Relaxed structures: Pm-3m Sc3InN(111) on R-3m Ca2Pt3O8(0001)

1 cell of Sc3InN(111) on 1 of Ca2Pt3O8(0001), with [1-10] along [1-210]; the film is strained by −1.1% and −1.1% in the plane and +0.6% along its normal. The learned potential PET-MAD placed the film on the substrate, for up to three pairs of terminations. DFT then relaxed up to 6 Å on each side of the interface, with the rest of the substrate held and the rest of the film rigid, and the same atoms of each slab alone.

The interface (10 Ca, 5 In, 5 N, 40 O, 15 Pt and 15 Sc atoms), relaxed in r2SCAN+rVV10:
90
Lattice="6.2275 0 0 -3.1138 5.3932 0 0 0 51.2" pbc="T T F"
Ca 6.223 0.005 6.869
O 1.746 1.011 7.513
O 4.475 1.016 7.51
O 3.114 3.379 7.512
O 0.001 3.599 7.589
Pt 3.113 0.012 8.578
Pt 1.563 2.697 8.578
Pt 4.664 2.698 8.577
O 3.111 1.802 9.566
O -0.001 1.978 9.653
O -1.403 4.41 9.656
O 1.402 4.41 9.654
Ca 0 0.002 10.837
Ca 0 3.596 11.444
O 0 1.61 12.591
O -1.72 4.588 12.591
O 1.72 4.588 12.591
O 3.114 1.798 12.718
Pt 1.557 0.899 13.682
Pt 4.671 0.899 13.682
Pt 3.114 3.595 13.682
O 0 0 14.646
O 3.114 0.188 14.774
O 1.72 2.603 14.774
O 4.508 2.603 14.774
Ca 0 3.595 15.907
Ca 3.114 1.798 16.56
O -1.394 2.791 17.694
O 1.394 2.791 17.694
O 0 5.205 17.694
O 0 0 17.821
Pt 0 1.798 18.785
Pt -1.557 4.494 18.785
Pt 1.557 4.494 18.785
O 0 3.595 19.749
O 1.394 0.805 19.877
O 4.833 0.805 19.877
O 3.114 3.783 19.877
Ca 3.114 1.798 21.01
Ca 0 0 21.663
O 1.72 0.993 22.797
O 4.508 0.993 22.797
O 3.114 3.408 22.797
O 0 3.595 22.924
Pt 3.114 0 23.888
Pt -1.557 2.697 23.888
Pt 1.557 2.697 23.888
O 3.114 1.798 24.852
O 0 1.986 24.98
O -1.394 4.4 24.98
O 1.394 4.4 24.98
Ca 0.006 0.002 26.039
Ca 0.015 3.69 26.768
O 1.48 5.213 27.667
O -1.718 4.458 28.077
Pt 3.561 1.283 28.544
Pt 2.703 3.695 28.477
Pt 1.125 1.014 28.619
O 0.929 2.967 28.863
O 5.408 1.361 29.507
Ca -0.834 3.584 30.062
Sc 5.369 0.205 31.029
O -2.308 4.587 31.761
O 0.593 4.647 31.827
O -0.876 1.975 32.143
O 2.278 2.002 32.225
Sc 2.216 0.147 32.841
Sc 3.837 2.941 32.977
In 0.702 2.969 33.265
N -2.172 4.646 34.567
Sc 0.868 1.065 35.724
In 3.98 1.104 35.691
Sc 2.446 3.832 35.733
Sc -0.677 3.796 35.77
N 0.894 2.883 37.028
Sc -0.676 1.992 38.32
Sc 2.438 1.992 38.321
In -2.232 4.689 38.321
Sc 0.883 4.688 38.32
N 3.995 1.089 39.594
In 0.882 2.888 40.842
Sc 2.438 0.194 40.926
Sc 5.553 0.19 40.925
Sc 3.997 2.889 40.925
N -2.233 4.682 42.169
In 3.996 1.088 43.366
Sc 0.879 1.119 43.587
Sc -0.647 3.774 43.583
Sc 2.416 3.768 43.591
N 0.878 2.888 44.409

The strained slab of Pm-3m Sc3InN(111) alone (5 In, 5 N and 15 Sc atoms), relaxed in r2SCAN+rVV10:
25
Lattice="6.2275 0 0 -3.1138 5.3932 0 0 0 25.6" pbc="T T F"
Sc 2.374 0.233 7.141
Sc 5.581 0.232 7.148
Sc 3.977 3.009 7.142
In 0.865 2.955 7.179
N -2.248 4.753 8.509
In 3.979 1.158 9.725
Sc 0.865 1.154 9.772
Sc -0.694 3.856 9.768
Sc 2.425 3.857 9.772
N 0.865 2.955 11.058
Sc -0.692 2.057 12.355
Sc 2.422 2.058 12.356
In -2.248 4.754 12.355
Sc 0.867 4.753 12.355
N 3.979 1.154 13.629
In 0.866 2.953 14.877
Sc 2.422 0.259 14.961
Sc 5.537 0.256 14.96
Sc 3.982 2.954 14.961
N -2.249 4.747 16.204
In 3.98 1.153 17.401
Sc 0.863 1.184 17.622
Sc -0.663 3.839 17.618
Sc 2.4 3.833 17.626
N 0.862 2.953 18.444
